Relaxed point defects in Bi3AsTe6 (R3m)

Each is one defect in a periodic cell, named by the atoms that it adds and removes. Nearby atoms may have rearranged, and its site needn't be the most stable one. Unless it was free, the lattice is the bulk crystal's, which may come from another functional.

One interstitial P atom (As7Bi21PTe42, charge -1), loosely relaxed in r2SCAN+rVV10:
71
Lattice="-8.6086 -7.4553 0 2.1521 -11.1829 0 0 -2.4851 20.7095" pbc="T T T"
Bi -4.333 -14.877 0.066
Bi -6.497 -11.169 0.118
Bi -2.226 -11.171 0.095
Bi 2.022 -11.195 0.074
Bi -0.068 -7.409 0.12
Bi -4.387 -7.349 0.079
Bi -2.195 -3.712 0.072
Te -2.258 -13.661 1.862
Te -6.499 -13.63 1.88
Te -4.37 -9.877 1.871
Te -0.097 -9.899 1.886
Te -6.559 -6.181 1.855
Te -2.217 -6.168 1.891
Te -0.149 -2.43 1.896
Te -6.428 -16.149 4.706
Te -4.266 -12.439 4.715
Te 0.015 -12.423 4.715
Te -6.425 -8.708 4.684
Te -2.114 -8.708 4.707
Te -4.267 -4.985 4.703
Te 0.025 -4.959 4.714
Bi -6.42 -18.633 6.464
Bi -4.27 -14.916 6.482
Bi -6.422 -11.182 6.457
Bi -2.121 -11.19 6.478
Bi -4.28 -7.46 6.461
Bi 0.031 -7.458 6.472
Bi -2.129 -3.728 6.481
Te -4.248 -17.425 8.529
Te -6.409 -13.679 8.533
Te 0.043 -9.943 8.518
Te 0.02 -2.495 8.527
Te -2.138 -13.679 8.564
Te -4.284 -9.963 8.555
Te -2.129 -6.22 8.552
Bi -6.401 -16.186 10.582
Bi 0.069 -12.457 10.615
Bi -2.122 -8.754 10.59
Bi -6.396 -8.746 10.627
Bi -4.253 -4.999 10.638
Bi 0.058 -4.974 10.584
Bi -4.265 -12.456 10.652
Te 0.069 -7.496 12.297
Te -6.431 -18.653 12.388
Te -4.29 -14.935 12.398
Te -6.444 -11.196 12.411
Te -2.118 -11.2 12.398
Te -4.281 -7.51 12.377
Te -2.092 -3.718 12.368
P -3.553 -5.408 14.746
Te -1.555 -6.543 15.369
Te -4.543 -17.263 15.505
Te -6.446 -13.569 15.525
Te -2.354 -13.541 15.507
Te -0.034 -9.993 15.52
Te -4.319 -9.93 15.494
Te -0.042 -2.505 15.504
As -2.446 -16.009 16.726
As -4.357 -12.329 16.935
As -6.561 -16.135 17.003
As -2.1 -8.831 17.013
As -6.476 -8.717 17.038
As 0.084 -4.87 16.991
As -0.019 -12.432 17.053
Te -6.556 -18.61 18.68
Te -0.08 -14.909 18.704
Te -4.37 -7.431 18.683
Te -4.498 -14.816 18.829
Te -2.175 -11.194 18.78
Te -6.523 -11.033 18.771
Te -0.096 -7.411 18.798

One interstitial P atom (As7Bi21PTe42, charge +1), relaxed in r2SCAN+rVV10:
71
Lattice="-8.6086 -7.4553 0 2.1521 -11.1829 0 0 -2.4851 20.7095" pbc="T T T"
Bi -6.341 -11.268 0.022
Bi 0.05 -7.505 0.032
Bi -4.17 -14.935 0.135
Bi -2.054 -11.218 0.052
Bi -2.041 -3.741 0.075
Bi -8.517 -7.454 0.169
Bi -4.168 -7.477 0.195
Te -6.414 -13.669 1.808
Te 0.028 -2.497 1.85
Te -2.142 -13.645 1.857
Te -4.269 -9.968 1.86
Te 0.003 -9.941 1.875
Te -2.019 -6.18 1.88
Te -6.316 -6.139 1.944
Te -6.512 -16.121 4.708
Te -4.363 -12.398 4.735
Te -0.06 -12.396 4.724
Te -6.502 -8.658 4.728
Te -2.207 -8.658 4.727
Te -4.317 -4.914 4.758
Te -0.033 -4.923 4.75
Bi -6.517 -18.597 6.479
Bi -4.368 -14.877 6.492
Bi -6.511 -11.142 6.509
Bi -2.216 -11.149 6.488
Bi -4.359 -7.404 6.496
Bi -0.061 -7.419 6.49
Bi -2.2 -3.678 6.523
Te -2.253 -13.648 8.54
Te -4.377 -17.366 8.565
Te -6.533 -13.63 8.565
Te -4.362 -9.878 8.569
Te -0.088 -9.914 8.551
Te -2.21 -6.162 8.568
Te -0.05 -2.44 8.578
Bi -6.548 -16.149 10.604
Bi -2.225 -16.142 10.639
Bi -4.382 -12.382 10.613
Bi -0.098 -12.429 10.61
Bi -2.221 -8.675 10.636
Bi -6.521 -8.681 10.652
Bi -0.069 -4.94 10.661
Te -4.426 -14.861 12.322
Te -6.594 -18.643 12.351
Te -6.522 -11.152 12.419
Te -2.237 -11.137 12.385
Te -4.384 -7.421 12.42
Te -0.068 -7.43 12.401
Te -2.244 -3.692 12.412
P -2.609 -16.162 15.004
Te -4.789 -17.337 15.194
Te -2.397 -13.637 15.278
Te -4.217 -10.034 15.413
Te -6.45 -13.649 15.466
Te 0.05 -9.979 15.451
Te -1.796 -6.311 15.515
Te 0.074 -2.596 15.451
As -4.299 -12.558 16.924
As -6.299 -8.994 16.895
As -6.461 -16.092 16.957
As 0.341 -12.383 17.04
As -1.997 -8.915 16.96
As 0.194 -4.979 17.004
As -3.697 -5.309 17.088
Te -6.425 -18.644 18.602
Te -4.279 -14.944 18.637
Te -4.309 -7.54 18.578
Te -2.116 -11.214 18.677
Te -6.342 -11.05 18.708
Te 0.002 -7.458 18.759
Te 0.255 -14.766 18.852

One interstitial P atom (As7Bi21PTe42, charge -2, atomic moments summing to 0.6 μB), loosely relaxed in r2SCAN+rVV10:
71
Lattice="-8.6086 -7.4553 0 2.1521 -11.1829 0 0 -2.4851 20.7095" pbc="T T T"
Bi -0.016 -7.406 0.047
Bi -4.252 -14.917 0.075
Bi -2.162 -11.168 0.147
Bi -6.448 -11.114 0.148
Bi -2.178 -3.677 0.281
Bi 2.13 -11.125 0.351
Te -6.475 -13.687 1.846
Te -4.365 -9.896 1.917
Te -2.118 -6.226 1.894
Te -2.155 -13.661 1.995
Te -0.084 -9.865 1.96
Te -6.372 -6.148 1.955
Te 0.02 -2.423 2.042
Te -6.425 -16.165 4.709
Te -4.294 -12.439 4.706
Te 0.016 -12.416 4.735
Te -6.423 -8.682 4.733
Te -2.147 -8.712 4.736
Te -4.247 -4.989 4.718
Te 0.033 -4.967 4.714
Bi -6.45 -18.63 6.495
Bi -4.287 -14.908 6.47
Bi -6.441 -11.172 6.479
Bi -2.163 -11.184 6.49
Bi -4.3 -7.451 6.5
Bi 0.024 -7.459 6.472
Bi -2.129 -3.721 6.474
Te -4.286 -17.415 8.545
Te -6.413 -13.665 8.527
Te -0.022 -9.956 8.538
Te -2.149 -13.683 8.572
Te -4.293 -9.944 8.584
Te -2.119 -6.24 8.569
Te 0.009 -2.486 8.569
Bi -6.466 -16.167 10.574
Bi -4.292 -12.437 10.647
Bi 0.01 -12.429 10.618
Bi -6.468 -8.718 10.638
Bi -4.299 -4.995 10.586
Bi 0.022 -5 10.596
Bi -2.143 -8.709 10.674
Te -4.338 -14.967 12.339
Te -2.128 -3.758 12.333
Te -6.465 -18.613 12.385
Te -6.46 -11.195 12.407
Te -2.145 -11.208 12.442
Te -4.333 -7.47 12.393
Te 0.049 -7.468 12.385
Te -2.118 -6.859 15.231
Te -2.824 -13.631 15.372
Te -4.149 -17.327 15.544
P -0.325 -14.769 15.547
Te 0.131 -10.099 15.52
Te -4.269 -9.983 15.55
Te -8.165 -9.678 15.455
Te -6.584 -13.574 15.551
As -0.509 -5.242 16.443
As 0.449 -12.882 16.84
As -2.169 -15.685 16.892
As -1.939 -8.974 16.895
As -6.253 -8.401 16.988
As -6.554 -16.17 17.108
As -4.594 -12.219 17.22
Te 0.001 -7.53 18.687
Te -6.332 -18.576 18.794
Te -2.218 -11.319 18.802
Te -4.431 -14.854 18.873
Te -6.559 -11.08 18.855
Te -4.116 -7.368 18.854
Te 0.082 -14.846 18.992
Bi -4.308 -9.9 20.683

One interstitial P atom (As7Bi21PTe42, atomic moments summing to 0.5 μB), relaxed in r2SCAN+rVV10:
71
Lattice="-8.6086 -7.4553 0 2.1521 -11.1829 0 0 -2.4851 20.7095" pbc="T T T"
Bi -4.326 -14.893 0.057
Bi -6.503 -11.174 0.135
Bi -2.227 -11.183 0.118
Bi 2.028 -11.197 0.08
Bi -4.355 -7.371 0.078
Bi -0.05 -7.424 0.097
Bi -2.186 -3.7 0.062
Te -6.536 -6.187 1.842
Te -2.25 -13.664 1.856
Te -6.501 -13.646 1.869
Te -4.372 -9.88 1.881
Te -0.084 -9.908 1.879
Te -2.208 -6.171 1.86
Te -0.147 -2.435 1.901
Te -6.424 -16.151 4.706
Te -4.28 -12.429 4.724
Te 0.009 -12.422 4.721
Te -6.43 -8.705 4.699
Te -2.121 -8.7 4.713
Te -4.271 -4.978 4.714
Te 0.021 -4.956 4.723
Bi -6.426 -18.633 6.465
Bi -4.277 -14.911 6.488
Bi -6.428 -11.175 6.477
Bi -2.134 -11.18 6.483
Bi -4.283 -7.455 6.475
Bi 0.027 -7.452 6.468
Bi -2.141 -3.723 6.486
Te -4.253 -17.426 8.529
Te -6.417 -13.676 8.541
Te 0.031 -9.948 8.535
Te 0.021 -2.487 8.549
Te -2.144 -13.672 8.566
Te -4.29 -9.952 8.563
Te -2.128 -6.219 8.555
Bi -6.399 -16.182 10.579
Bi 0.043 -12.431 10.618
Bi -6.43 -8.739 10.631
Bi -2.116 -8.742 10.598
Bi -4.263 -4.992 10.624
Bi 0.057 -4.984 10.594
Bi -4.273 -12.448 10.657
Te 0.08 -7.502 12.302
Te -6.445 -18.643 12.394
Te -4.293 -14.931 12.393
Te -6.454 -11.191 12.415
Te -2.128 -11.189 12.406
Te -4.284 -7.498 12.375
Te -2.101 -3.718 12.355
P -3.588 -5.38 14.746
Te -1.549 -6.551 15.329
Te -4.527 -17.282 15.495
Te -6.455 -13.588 15.528
Te -2.336 -13.553 15.495
Te -4.312 -9.953 15.487
Te -0.015 -9.993 15.516
Te -0.031 -2.496 15.488
As -2.465 -16.001 16.782
As -6.554 -16.114 17.027
As -4.373 -12.358 16.958
As 0.023 -12.434 17.027
As -2.11 -8.87 17.019
As -6.453 -8.708 17.017
As 0.091 -4.852 17.002
Te -6.531 -18.627 18.674
Te -0.084 -14.898 18.698
Te -6.522 -11.055 18.723
Te -4.362 -7.435 18.665
Te -4.495 -14.81 18.83
Te -2.174 -11.182 18.751
Te -0.085 -7.422 18.778

One interstitial N atom (As7Bi21NTe42, charge -3), loosely relaxed in r2SCAN+rVV10:
71
Lattice="-8.6086 -7.4553 0 2.1521 -11.1829 0 0 -2.4851 20.7095" pbc="T T T"
Bi -6.452 -11.191 0.006
Bi -4.441 -7.422 0.013
Bi -4.294 -14.911 0.054
Bi -8.575 -7.497 0.09
Bi -0.024 -7.356 0.07
Bi -2.095 -3.769 0.096
Bi -2.096 -11.19 0.388
Te -6.46 -13.667 1.859
Te -4.375 -9.932 1.926
Te -2.182 -6.265 1.88
Te -6.476 -6.197 1.896
Te 0.022 -2.516 1.904
Te -2.165 -13.772 1.976
Te 0.031 -9.928 1.978
Te -6.426 -16.171 4.745
Te -4.279 -12.456 4.737
Te 0.004 -12.458 4.749
Te -6.434 -8.72 4.747
Te -2.129 -8.737 4.744
Te 0.025 -4.987 4.737
Te -4.269 -5.016 4.764
Bi -6.447 -18.65 6.502
Bi -4.291 -14.919 6.512
Bi -6.447 -11.202 6.498
Bi -2.143 -11.198 6.51
Bi -4.288 -7.486 6.52
Bi 0.006 -7.458 6.507
Bi -2.137 -3.743 6.519
Te -4.291 -17.445 8.594
Te -6.437 -13.671 8.564
Te -2.151 -13.704 8.608
Te -4.301 -9.973 8.639
Te 0.005 -9.95 8.609
Te -2.133 -6.248 8.594
Te 0 -2.507 8.609
Bi -6.427 -16.155 10.633
Bi -2.146 -16.165 10.668
Bi -4.297 -12.45 10.711
Bi -0.007 -12.447 10.664
Bi -6.455 -8.72 10.687
Bi -2.15 -8.735 10.698
Bi 0.001 -4.985 10.67
Te -6.489 -18.596 12.396
Te 0.03 -7.478 12.433
Te -2.147 -3.75 12.443
Te -4.283 -14.952 12.468
Te -6.477 -11.216 12.476
Te -2.168 -11.197 12.47
Te -4.34 -7.476 12.451
Te -8.454 -9.408 15.327
Te -6.202 -13.728 15.412
Te -2.049 -6.818 15.388
Te -4.301 -17.392 15.503
Te -2.241 -13.417 15.484
Te -4.381 -9.979 15.459
Te -0.197 -9.957 15.515
N -2.262 -3.939 15.551
As -0.695 -4.201 16.412
As -1.397 -16.122 16.492
As -4.317 -12.375 16.798
As -2.273 -8.957 16.894
As -6.076 -15.936 16.995
As -0.33 -12.184 16.988
As -6.541 -8.466 17.034
Te -4.272 -14.92 18.734
Te -6.441 -18.647 18.767
Te -6.539 -11.151 18.808
Te -4.284 -7.462 18.844
Te -0.008 -7.493 18.814
Te -0.051 -14.937 18.894
Te -2.139 -11.366 18.871

One interstitial N atom (As7Bi21NTe42, charge -1), loosely relaxed in r2SCAN+rVV10:
71
Lattice="-8.6086 -7.4553 0 2.1521 -11.1829 0 0 -2.4851 20.7095" pbc="T T T"
Bi -6.461 -11.153 0.041
Bi -2.195 -11.182 0.032
Bi 2.057 -11.212 0.018
Bi -2.185 -3.702 0.045
Bi -4.395 -7.365 0.054
Bi -0.021 -7.416 0.08
Te -2.232 -13.663 1.811
Te -6.485 -13.63 1.826
Te -4.343 -9.886 1.817
Te -0.06 -9.916 1.828
Te -6.558 -6.194 1.801
Te -2.194 -6.175 1.833
Te -0.096 -2.433 1.852
Te -6.441 -16.15 4.739
Te -0.003 -12.419 4.746
Te -6.437 -8.697 4.725
Te -2.13 -8.699 4.741
Te -4.29 -4.974 4.736
Te 0.015 -4.955 4.742
Te -4.291 -12.43 4.753
Bi -6.442 -18.631 6.493
Bi -4.295 -14.911 6.51
Bi -6.45 -11.17 6.496
Bi -2.142 -11.183 6.514
Bi -4.293 -7.451 6.494
Bi 0.005 -7.44 6.494
Bi -2.156 -3.718 6.508
Te -4.27 -17.42 8.564
Te -6.443 -13.665 8.58
Te -2.162 -13.671 8.588
Te -4.306 -9.945 8.598
Te 0.018 -9.946 8.579
Te -2.146 -6.199 8.583
Te 0.004 -2.479 8.595
Bi -6.407 -16.181 10.615
Bi -2.153 -8.714 10.634
Bi -2.135 -16.167 10.692
Bi -4.301 -12.436 10.685
Bi 0.005 -12.443 10.666
Bi -6.431 -8.714 10.688
Bi 0.014 -4.966 10.662
Te 0.066 -7.502 12.346
Te -6.482 -18.645 12.425
Te -2.158 -11.153 12.429
Te -4.305 -14.919 12.451
Te -6.463 -11.184 12.463
Te -4.298 -7.455 12.462
Te -2.165 -3.737 12.469
Te -1.686 -6.43 15.249
N -3.474 -5.658 15.348
Te -4.547 -17.396 15.436
Te -2.259 -13.454 15.43
Te -0.012 -2.521 15.45
Te -6.427 -13.643 15.454
Te -4.323 -9.881 15.451
Te -0.017 -9.947 15.471
As -2.257 -16.195 16.696
As -4.285 -12.295 16.891
As -6.514 -8.677 16.926
As -2.023 -8.73 16.926
As 0.114 -4.921 16.899
As -6.5 -16.177 16.951
As -0.162 -12.429 16.964
Te -0.077 -14.936 18.626
Te -6.524 -18.61 18.676
Te -2.172 -11.202 18.694
Te -6.465 -11.086 18.725
Te -4.328 -7.406 18.652
Te -0.052 -7.43 18.724
Te -4.444 -14.825 18.762
Bi -4.335 -17.36 20.68

One interstitial N atom (As7Bi21NTe42, charge +1), loosely relaxed in r2SCAN+rVV10:
71
Lattice="-8.6086 -7.4553 0 2.1521 -11.1829 0 0 -2.4851 20.7095" pbc="T T T"
Bi 0.06 -7.549 0.001
Bi -2.164 -3.807 0.021
Bi -4.251 -14.997 0.087
Bi -6.386 -11.297 0.161
Bi -8.514 -7.573 0.268
Te -2.131 -13.722 1.79
Te -4.268 -9.967 1.844
Te 0.038 -9.96 1.838
Te -2.081 -6.257 1.77
Te -6.419 -13.738 1.862
Te -6.337 -6.225 1.89
Te 0.004 -2.579 1.901
Te -6.416 -16.097 4.811
Te -4.26 -12.362 4.797
Te 0.034 -12.374 4.795
Te -6.418 -8.631 4.808
Te -2.11 -8.635 4.793
Te -4.248 -4.91 4.809
Te 0.047 -4.922 4.822
Bi -6.43 -18.573 6.564
Bi -4.274 -14.844 6.574
Bi -6.414 -11.117 6.569
Bi -2.121 -11.113 6.561
Bi -4.277 -7.383 6.565
Bi 0.026 -7.403 6.573
Bi -2.124 -3.665 6.577
Te -4.283 -17.298 8.624
Te -6.442 -13.606 8.639
Te -2.126 -13.599 8.64
Te 0.028 -2.411 8.644
Te -4.266 -9.871 8.655
Te 0.005 -9.879 8.664
Te -2.136 -6.154 8.655
Bi -6.449 -16.097 10.73
Bi -2.148 -16.091 10.735
Bi -4.3 -12.378 10.696
Bi 0.027 -12.378 10.721
Bi -6.441 -8.611 10.689
Bi 0.012 -4.908 10.711
Bi -2.138 -8.631 10.752
Te -6.444 -11.052 12.421
Te -6.452 -18.577 12.5
Te -4.317 -14.857 12.502
Te -2.165 -11.146 12.471
Te -4.337 -7.361 12.536
Te 0.021 -7.375 12.506
Te -2.142 -3.66 12.501
Te -6.415 -13.303 15.242
Te -0.202 -10.013 15.342
Te -2.188 -13.8 15.43
Te -4.244 -10.006 15.411
Te -2.141 -6.202 15.409
Te 0.024 -2.566 15.401
Te -4.365 -17.581 15.708
As -6.855 -16.085 16.63
As -2.186 -8.709 16.817
As 0.06 -5.018 16.76
As -0.003 -12.617 16.929
As -4.315 -12.53 16.907
As -6.378 -9.126 16.95
As -2.146 -16.107 16.982
N -5.715 -17.426 17.308
Te -6.387 -18.953 18.582
Te 0.099 -7.533 18.587
Te -4.251 -14.864 18.671
Te 0.068 -14.863 18.682
Te -6.42 -11.309 18.668
Te -2.099 -11.211 18.673
Te -4.277 -7.502 18.711
Bi -2.143 -13.697 20.656
Bi -4.234 -10.016 20.704

One interstitial N atom (As7Bi21NTe42, charge -2, atomic moments summing to 0.7 μB), loosely relaxed in r2SCAN+rVV10:
71
Lattice="-8.6086 -7.4553 0 2.1521 -11.1829 0 0 -2.4851 20.7095" pbc="T T T"
Bi -4.201 -14.929 0.091
Bi -6.249 -11.214 0.052
Bi -2.068 -11.224 0.087
Bi -4.264 -7.357 0.073
Bi -2.059 -3.74 0.082
Bi -0.013 -0.087 0.059
Bi 0.084 -7.478 0.163
Te -6.389 -13.658 1.893
Te -2.087 -13.694 1.884
Te 0.027 -9.98 1.912
Te -4.247 -9.943 1.872
Te -6.448 -6.201 1.871
Te -2.109 -6.201 1.906
Te 0.046 -2.503 1.857
Te -6.535 -16.143 4.738
Te -4.384 -12.436 4.738
Te -0.08 -12.431 4.724
Te -6.518 -8.696 4.707
Te -2.223 -8.691 4.727
Te -4.381 -4.957 4.75
Te -0.075 -4.961 4.75
Bi -6.545 -18.642 6.487
Bi -4.414 -14.883 6.535
Bi -6.562 -11.159 6.494
Bi -2.244 -11.185 6.479
Bi -0.095 -7.47 6.517
Bi -4.396 -7.43 6.493
Bi -2.249 -3.716 6.515
Te -4.405 -17.42 8.559
Te -2.274 -13.659 8.583
Te -6.585 -13.637 8.597
Te -0.092 -9.977 8.556
Te -4.405 -9.931 8.577
Te -2.243 -6.183 8.586
Te -0.099 -2.493 8.564
Bi -2.295 -16.168 10.628
Bi -6.581 -16.147 10.61
Bi -2.28 -8.71 10.614
Bi -0.102 -12.463 10.697
Bi -4.442 -12.423 10.662
Bi -6.556 -8.729 10.666
Bi -0.163 -4.94 10.763
Te -6.593 -18.648 12.4
Te -4.458 -14.912 12.39
Te -2.26 -11.145 12.384
Te -4.424 -7.48 12.396
Te -0.085 -7.484 12.386
Te -6.578 -11.174 12.468
Te -2.502 -3.843 12.689
N -1.72 -16.059 13.858
Te -4.466 -17.565 15.401
Te -2.09 -13.142 15.465
Te -4.267 -9.886 15.54
Te -1.604 -6.487 15.502
Te 0.025 -2.556 15.544
As -1.862 -15.99 15.609
Te -6.278 -13.637 15.55
Te 0.101 -9.984 15.589
As -6.28 -16.258 17.018
As -4.222 -12.31 17.038
As -6.317 -8.692 16.986
As 0.212 -5.018 16.979
As 0.062 -12.395 17.076
As -1.868 -8.699 17.065
Te 0.053 -14.951 18.747
Te -4.205 -14.905 18.716
Te -4.248 -7.451 18.734
Te -6.376 -18.6 18.783
Te -2.066 -11.199 18.842
Te -6.384 -11.148 18.804
Te 0.093 -7.506 18.794

One interstitial N atom (As7Bi21NTe42, atomic moments summing to 0.6 μB), loosely relaxed in r2SCAN+rVV10:
71
Lattice="-8.6086 -7.4553 0 2.1521 -11.1829 0 0 -2.4851 20.7095" pbc="T T T"
Bi -6.457 -11.17 0.031
Bi -2.184 -11.2 0.043
Bi 2.048 -11.21 0.032
Bi -2.182 -3.707 0.012
Bi -4.367 -7.368 0.089
Bi -0.012 -7.419 0.057
Te -2.229 -13.694 1.797
Te -6.487 -13.635 1.811
Te -4.346 -9.898 1.814
Te -0.061 -9.921 1.829
Te -6.556 -6.201 1.794
Te -2.184 -6.168 1.828
Te -0.097 -2.448 1.827
Te -0.019 -12.42 4.748
Te -6.455 -8.697 4.737
Te -2.14 -8.692 4.746
Te -4.301 -4.97 4.746
Te -6.451 -16.139 4.753
Te -4.301 -12.422 4.756
Te 0.003 -4.954 4.751
Bi -6.458 -18.628 6.495
Bi -4.3 -14.903 6.522
Bi -6.459 -11.169 6.508
Bi -2.15 -11.176 6.514
Bi -4.299 -7.45 6.494
Bi 0.001 -7.439 6.504
Bi -2.162 -3.713 6.518
Te -4.3 -17.414 8.577
Te -6.457 -13.666 8.595
Te -2.169 -13.664 8.6
Te -4.321 -9.941 8.604
Te -0.004 -9.935 8.597
Te -2.165 -6.196 8.591
Te -0.011 -2.474 8.595
Bi -6.424 -16.173 10.641
Bi -2.171 -8.709 10.648
Bi -2.153 -16.166 10.683
Bi -4.312 -12.43 10.688
Bi -0.007 -12.434 10.68
Bi -6.444 -8.713 10.691
Bi -0.004 -4.954 10.661
Te -6.487 -18.638 12.444
Te -2.17 -11.154 12.442
Te 0.023 -7.475 12.379
Te -4.32 -14.91 12.458
Te -6.475 -11.182 12.461
Te -4.32 -7.451 12.471
Te -2.181 -3.735 12.465
Te -1.644 -6.448 15.323
Te -4.524 -17.396 15.396
Te -6.411 -13.614 15.439
Te -2.255 -13.488 15.404
Te -4.296 -9.9 15.427
N -3.394 -5.646 15.406
Te 0.001 -2.5 15.432
Te -0.006 -9.967 15.451
As -2.283 -16.171 16.679
As -4.26 -12.314 16.864
As -2.03 -8.805 16.925
As -6.474 -8.654 16.895
As 0.228 -4.826 16.91
As -6.499 -16.179 16.96
As -0.134 -12.441 16.953
Te -6.523 -18.612 18.641
Te -0.078 -14.938 18.612
Te -4.33 -7.414 18.627
Te -4.435 -14.841 18.743
Te -2.169 -11.226 18.688
Te -6.451 -11.072 18.697
Te -0.033 -7.453 18.712
Bi -4.335 -17.373 20.675
